Relaxed structures from a DFT study of a stack of Al2O3 on cation-terminated In0.5Ga0.5As(001)

They can include metastable forms and reference structures, such as a clean host or a free molecule. Learned potentials proposed many of the starting structures, and made any amorphous part.

A periodic cell (Al58As48Ga28H2In28O98), relaxed in r2SCAN:
262
Lattice="11.849 0 0 0 11.7451 0 0.4268 0.5867 31.418" pbc="T T T"
In 6.54 5.632 0.02
In 0.476 0.114 0.061
Ga 9.11 3.136 0.101
O 7.893 10.598 0.131
Ga 2.676 3.313 0.242
In 11.444 6.609 0.274
In 6.149 0.066 0.456
Ga 2.926 9.174 0.862
Ga 8.991 9.28 0.853
As 4.4 4.745 1.518
As 7.666 1.815 1.661
As 10.274 4.715 1.663
As 7.551 7.472 1.749
As 1.698 1.67 1.828
As 1.565 7.472 1.832
As 10.567 10.783 1.889
As 4.442 10.635 2.009
In 0.07 3.224 3.124
In 5.943 3.275 3.081
Ga 9.041 0.371 3.228
Ga 3.125 6.088 3.192
Ga 8.904 6.08 3.247
In 6.021 8.969 3.287
In 0.103 9.12 3.322
Ga 3.027 0.354 3.398
As 1.711 4.641 4.638
As 7.658 10.546 4.629
As 4.483 1.805 4.722
As 10.331 1.845 4.718
As 7.542 4.635 4.697
As 4.356 7.598 4.735
As 10.318 7.577 4.679
As 1.708 10.553 4.797
In 6.059 0.252 6.138
In 0.118 6.132 6.122
Ga 8.981 9.081 6.136
In 11.911 0.317 6.168
Ga 3.062 3.224 6.162
Ga 8.944 3.234 6.188
In 5.999 6.143 6.175
Ga 3.05 9.087 6.233
As 7.614 1.734 7.648
As 1.693 1.763 7.633
As 4.406 4.68 7.648
As 10.346 4.692 7.621
As 1.674 7.606 7.649
As 7.606 7.636 7.621
As 4.443 10.564 7.643
As 10.328 10.553 7.617
Ga 3.057 0.286 9.089
Ga 8.982 0.266 9.103
In 6.013 3.214 9.11
In 11.931 3.216 9.109
Ga 3.047 6.144 9.1
Ga 8.988 6.168 9.074
In 6.013 9.086 9.123
In 11.913 9.085 9.098
As 1.667 10.566 10.544
As 4.412 1.75 10.572
As 10.349 1.727 10.58
As 1.667 4.713 10.568
As 7.628 4.709 10.551
As 4.422 7.582 10.574
As 10.343 7.598 10.581
As 7.622 10.548 10.58
In 6.054 0.315 12.034
Ga 3.035 3.241 11.997
Ga 8.995 3.243 12.01
Ga 3.009 9.054 11.967
Ga 8.966 9.052 12.033
In 11.942 0.263 12.076
In 6.051 6.154 12.077
In 11.942 6.155 12.093
As 4.399 10.516 13.358
As 1.66 1.833 13.484
As 7.636 1.828 13.492
As 4.417 4.666 13.489
As 10.319 10.495 13.501
As 10.362 4.651 13.552
As 7.657 7.6 13.58
As 1.672 7.662 13.553
Ga 3.079 0.285 14.745
Ga 8.997 0.307 14.889
Ga 3.059 6.136 14.932
In 5.991 9.152 14.898
In 5.973 3.207 15.013
In 11.937 3.228 15.111
Ga 9.022 6.079 15.067
In 11.811 9.006 15.072
As 1.616 10.717 16.207
As 4.503 1.48 16.331
As 7.467 10.78 16.304
As 4.504 7.575 16.381
As 10.375 1.591 16.499
As 7.65 4.555 16.53
As 1.777 4.726 16.487
As 10.385 7.449 16.685
Ga 2.908 9.07 17.406
Ga 8.767 9.13 17.495
Ga 3.08 2.924 17.623
In 6.425 6.459 17.794
In 0.436 0.496 18.02
Ga 8.887 2.834 18.003
O 1.535 8.019 18.149
In 6.095 0.408 18.28
In 0.505 6.203 18.307
O 7.388 8.18 18.388
O 1.632 2.138 18.579
O 7.865 1.508 18.924
O 4.352 3.345 18.937
H 9.655 3.721 19.018
O 2.829 10.038 19.087
O 8.765 10.182 19.119
O 3.388 6.036 19.507
O 4.35 0.715 19.596
Al 1.373 9.002 19.587
O 5.746 10.265 19.671
O 0.751 4.638 19.763
Al 4.599 4.852 19.781
O 6.09 5.845 19.788
Al 7.24 9.314 19.758
O 11.521 9.35 19.832
O 11.685 11.776 19.954
Al 1.176 2.968 20.067
Al 10.214 10.656 20.124
Al 4.061 10.801 20.142
O 11.817 6.972 20.469
Al 4.401 2.26 20.571
Al 8.042 1.487 20.745
O 11.493 2.514 20.816
O 6.302 2.216 20.895
O 2.292 8.332 20.945
Al 3.127 6.826 20.993
O 9.605 0.504 21.113
O 2.627 2.941 21.083
Al 0.49 5.526 21.248
O 7.225 8.224 21.193
Al 11.034 8.354 21.334
O 4.782 4.037 21.368
Al 6.229 6.727 21.357
O 9.619 9.556 21.411
O 8.596 3.109 21.498
Al 11.455 0.858 21.631
O 3.224 10.628 21.798
Al 10.326 3.296 21.94
Al 6.739 3.701 21.905
O 7.374 11.935 21.914
O 2.156 5.672 21.991
O 4.581 6.941 21.983
O 4.334 1.211 22.168
O 10.991 4.919 22.231
O 1.281 0.932 22.384
Al 3.101 4.088 22.432
O 6.959 5.45 22.355
O 9.926 7.402 22.468
Al 8.525 8.565 22.493
O 0.368 9.061 22.52
Al 2.186 9.258 22.468
Al 6.015 1.098 22.605
Al 9.01 11.5 22.803
Al 2.905 12.116 22.815
O 10.893 11.451 23.029
O 11.042 2.325 23.246
O 6.55 2.706 23.356
Al 10.309 6.039 23.487
O 1.637 3.753 23.604
O 2.911 8.106 23.632
O 4.191 4.755 23.694
O 8.579 9.973 23.669
Al 1.074 2.065 23.79
Al 3.838 6.565 23.8
O 7.635 7.695 23.829
Al 11.835 10.231 23.816
O 8.863 1.175 23.946
Al 7.3 5.996 24.044
O 1.82 10.338 24.068
O 8.98 5.182 24.237
O 6.197 0.466 24.372
O 2.829 1.292 24.356
O 11.785 6.365 24.437
Al 7.357 1.784 24.601
Al 1.214 5.111 24.726
O 5.314 6.813 24.729
Al 10.342 1.678 24.894
Al 8.202 8.944 25.094
Al 2.43 8.985 25.096
O 12.121 1.45 25.231
Al 5.069 4.649 25.239
O 6.829 4.788 25.247
O 11.048 9.557 25.235
O 2.662 5.944 25.25
O 6.38 9.546 25.389
O 9.5 7.565 25.553
Al 8.565 4.143 25.707
Al 11.431 7.771 25.704
O 10.265 3.357 25.779
Al 6.103 11.227 25.848
Al 3.721 1.461 25.881
Al 5.423 8.16 25.892
O 4.657 3.024 25.963
O 7.855 2.522 26.069
O 1.272 8.315 26.213
O 3.755 8.756 26.217
O 9.775 0.497 26.268
O 1.064 4.303 26.307
O 4.597 11.8 26.537
O 8.615 9.7 26.694
Al 10.31 10.505 26.697
Al 0.767 1.046 26.84
O 4.562 5.357 26.903
Al 2.648 5.105 27.019
O 2.422 1.488 27.122
Al 11.446 3.664 27.088
Al 9.402 6.649 27.055
O 11.166 6.564 27.051
O 6.595 7.471 27.081
O 12.122 11.172 27.062
O 6.971 12.049 27.202
O 8.751 5.037 27.255
Al 8.485 1.272 27.363
Al 2.625 8.094 27.598
Al 4.887 3.659 27.735
O 11.575 2.067 27.868
O 1.944 6.45 27.983
Al 7.65 8.835 28.032
Al 5.624 6.329 28.127
O 3.133 3.808 28.208
O 10.841 9.449 28.211
Al 12.133 6.204 28.45
O 4.189 7.557 28.409
O 6.073 9.709 28.439
Al 5.439 12.097 28.353
O 4.941 2.086 28.467
O 8.833 2.659 28.538
O 6.296 4.609 28.474
O 8.884 7.461 28.466
Al 12.23 10.414 28.621
Al 8.041 4.213 28.721
O 11.772 4.492 28.686
O 1.979 9.521 28.69
Al 3.107 1.951 28.757
O 9.256 12.042 28.814
O 3.733 11.898 29.145
Al 10.573 1.413 29.224
Al 5.212 8.563 29.432
Al 10.008 8.472 29.461
O 8.452 9.497 29.521
O 6.206 7.112 29.746
O 11.452 7.181 29.68
O 11.765 11.771 29.72
Al 3.042 10.471 29.764
Al 8.094 11.156 29.789
O 6.538 12.024 29.831
O 1.742 2.13 29.916
Al 0.657 3.534 30.02
O 8.345 4.746 30.435
O 10.909 2.676 30.569
O 4.196 9.378 30.588
H 4.145 3.255 30.691
O 1.505 4.652 31.067
O 10.472 8.812 31.181
O 2.151 10.778 31.249

A periodic cell (Al58As48Ga28H2In28O98), relaxed in HSE06:
262
Lattice="11.849 0 0 0 11.7451 0 0.4268 0.5867 31.418" pbc="T T T"
In 6.512 5.638 0.027
In 0.503 0.102 0.076
Ga 9.087 3.13 0.075
O 7.874 10.583 0.125
Ga 2.67 3.305 0.238
In 11.419 6.609 0.273
In 6.147 0.05 0.462
Ga 2.931 9.162 0.846
Ga 8.971 9.268 0.843
As 4.402 4.729 1.526
As 7.657 1.805 1.658
As 10.267 4.701 1.653
As 1.696 1.669 1.836
As 1.551 7.469 1.823
As 7.538 7.46 1.757
As 10.563 10.768 1.878
As 4.445 10.618 2.013
In 0.06 3.22 3.123
In 5.946 3.263 3.084
Ga 9.04 0.364 3.221
Ga 3.116 6.082 3.186
Ga 8.903 6.068 3.245
In 6.018 8.959 3.297
In 0.098 9.113 3.319
Ga 3.028 0.343 3.399
As 1.701 4.635 4.634
As 7.653 10.54 4.629
As 4.486 1.797 4.723
As 10.332 1.835 4.715
As 7.537 4.627 4.698
As 4.354 7.586 4.736
As 10.32 7.569 4.678
As 1.699 10.546 4.796
In 6.058 0.245 6.138
In 0.115 6.126 6.122
Ga 8.979 9.073 6.135
In 11.909 0.31 6.167
Ga 3.057 3.218 6.16
Ga 8.942 3.225 6.188
In 5.995 6.134 6.174
Ga 3.046 9.078 6.232
As 7.607 1.728 7.65
As 1.685 1.756 7.632
As 4.406 4.673 7.647
As 10.348 4.686 7.621
As 1.666 7.598 7.649
As 7.598 7.628 7.62
As 10.33 10.547 7.617
As 4.444 10.557 7.641
Ga 3.055 0.279 9.088
Ga 8.98 0.26 9.104
In 6.01 3.208 9.108
In 11.928 3.211 9.107
Ga 3.046 6.138 9.101
Ga 8.985 6.162 9.073
In 6.011 9.079 9.12
In 11.911 9.081 9.097
As 1.661 10.56 10.546
As 4.413 1.744 10.571
As 10.351 1.722 10.58
As 1.66 4.706 10.569
As 7.619 4.702 10.551
As 4.425 7.579 10.575
As 10.344 7.595 10.579
As 7.614 10.542 10.579
In 6.049 0.309 12.033
Ga 3.032 3.233 11.999
Ga 8.991 3.236 12.01
Ga 8.963 9.047 12.033
Ga 3.008 9.05 11.97
In 11.941 0.261 12.075
In 6.049 6.149 12.075
In 11.941 6.154 12.089
As 4.399 10.515 13.363
As 1.655 1.825 13.489
As 7.627 1.82 13.493
As 4.418 4.662 13.487
As 10.362 4.652 13.546
As 10.32 10.495 13.499
As 7.65 7.595 13.58
As 1.666 7.657 13.554
Ga 3.077 0.281 14.759
Ga 8.992 0.301 14.891
Ga 3.058 6.13 14.934
In 5.989 9.15 14.896
In 5.971 3.205 15.008
In 11.934 3.232 15.101
Ga 9.021 6.076 15.066
In 11.812 9.01 15.066
As 1.606 10.715 16.221
As 4.511 1.483 16.339
As 7.463 10.769 16.311
As 4.506 7.574 16.378
As 10.371 1.604 16.489
As 7.64 4.557 16.526
As 1.77 4.718 16.49
As 10.395 7.446 16.676
Ga 2.906 9.062 17.414
Ga 8.766 9.113 17.499
Ga 3.078 2.921 17.638
In 6.418 6.455 17.799
In 0.419 0.514 18.011
Ga 8.871 2.831 18.006
O 1.536 8.011 18.161
In 6.099 0.4 18.28
In 0.507 6.2 18.306
O 7.386 8.168 18.389
O 1.627 2.137 18.587
O 7.854 1.502 18.929
O 4.347 3.342 18.95
H 9.639 3.724 19.022
O 2.845 10.023 19.092
O 8.774 10.161 19.119
O 3.388 6.027 19.52
O 4.367 0.71 19.601
Al 1.383 8.994 19.596
O 5.757 10.265 19.673
O 0.741 4.634 19.763
Al 4.595 4.845 19.797
O 6.083 5.84 19.787
Al 7.244 9.303 19.757
O 11.54 9.354 19.852
O 11.667 11.78 19.931
Al 1.178 2.97 20.076
Al 10.217 10.645 20.127
Al 4.071 10.798 20.146
O 11.818 6.968 20.465
Al 4.407 2.256 20.579
Al 8.043 1.484 20.751
O 11.498 2.509 20.826
O 6.306 2.217 20.902
Al 3.126 6.818 21.003
O 2.3 8.328 20.952
O 9.604 0.494 21.112
O 2.629 2.941 21.09
Al 0.485 5.523 21.247
O 7.225 8.213 21.191
Al 11.043 8.348 21.338
O 4.783 4.03 21.38
Al 6.229 6.717 21.356
O 9.622 9.538 21.403
O 8.603 3.102 21.499
Al 11.457 0.846 21.619
O 3.224 10.631 21.797
Al 10.33 3.289 21.947
Al 6.746 3.694 21.911
O 7.381 11.942 21.924
O 2.149 5.667 21.993
O 4.583 6.932 21.984
O 4.342 1.204 22.172
O 10.99 4.916 22.233
O 1.281 0.932 22.383
Al 3.099 4.09 22.437
O 6.965 5.444 22.352
O 9.931 7.395 22.467
Al 8.529 8.554 22.488
O 0.376 9.048 22.525
Al 2.192 9.258 22.468
Al 6.022 1.099 22.611
Al 9.019 11.496 22.8
Al 2.906 12.119 22.814
O 10.905 11.438 23.006
O 11.042 2.33 23.259
O 6.564 2.699 23.357
Al 10.312 6.037 23.491
O 1.639 3.751 23.608
O 2.918 8.105 23.627
O 4.188 4.763 23.695
O 8.586 9.965 23.656
Al 1.066 2.066 23.785
Al 3.84 6.567 23.801
O 7.636 7.692 23.828
Al 11.841 10.225 23.808
O 8.885 1.158 23.952
Al 7.311 5.992 24.039
O 1.824 10.331 24.061
O 8.983 5.184 24.243
O 6.213 0.466 24.379
O 2.829 1.288 24.357
O 11.783 6.363 24.441
Al 7.38 1.774 24.59
Al 1.215 5.112 24.724
O 5.309 6.819 24.735
Al 10.341 1.694 24.914
Al 8.207 8.947 25.087
Al 2.431 8.978 25.087
O 12.12 1.463 25.234
Al 5.065 4.67 25.242
O 6.826 4.795 25.242
O 2.659 5.947 25.247
O 11.057 9.564 25.233
O 6.387 9.556 25.396
O 9.506 7.573 25.548
Al 8.562 4.151 25.718
Al 11.432 7.775 25.701
O 10.267 3.371 25.797
Al 3.725 1.477 25.881
Al 5.426 8.169 25.891
Al 6.118 11.239 25.862
O 7.87 2.525 26.046
O 4.645 3.046 25.966
O 1.275 8.319 26.206
O 3.756 8.765 26.206
O 9.782 0.513 26.29
O 1.061 4.316 26.308
O 4.616 11.83 26.543
O 8.626 9.71 26.68
Al 10.318 10.516 26.69
Al 0.772 1.058 26.836
O 4.551 5.374 26.902
Al 2.643 5.116 27.014
O 2.425 1.496 27.12
Al 11.452 3.673 27.095
O 11.163 6.578 27.053
Al 9.4 6.666 27.052
O 6.594 7.484 27.083
O 12.127 11.186 27.058
O 6.984 12.064 27.217
O 8.732 5.065 27.254
Al 8.489 1.306 27.38
Al 2.631 8.103 27.587
Al 4.871 3.681 27.732
O 11.584 2.075 27.875
O 1.946 6.464 27.977
Al 7.659 8.854 28.022
Al 5.616 6.347 28.124
O 3.122 3.822 28.204
O 10.853 9.464 28.204
Al 12.136 6.215 28.445
O 4.191 7.574 28.399
O 6.089 9.714 28.441
Al 5.445 12.135 28.354
O 4.933 2.114 28.471
O 8.754 2.696 28.525
O 6.269 4.638 28.476
O 8.886 7.482 28.46
Al 0.402 10.413 28.604
Al 8.007 4.246 28.72
O 11.778 4.504 28.687
O 1.996 9.536 28.676
Al 3.105 1.966 28.753
O 9.267 12.09 28.846
O 3.743 11.914 29.139
Al 10.639 1.376 29.242
Al 10.014 8.488 29.449
Al 5.22 8.572 29.42
O 8.473 9.53 29.494
O 11.468 7.199 29.677
O 11.803 11.757 29.724
O 6.193 7.117 29.753
Al 3.058 10.484 29.752
Al 8.091 11.179 29.78
O 6.535 12.043 29.837
O 1.739 2.13 29.915
Al 0.655 3.534 30.018
O 8.316 4.762 30.442
O 10.902 2.676 30.554
O 4.203 9.385 30.575
H 4.144 3.247 30.687
O 1.5 4.639 31.073
O 10.447 8.793 31.179
O 2.173 10.783 31.238
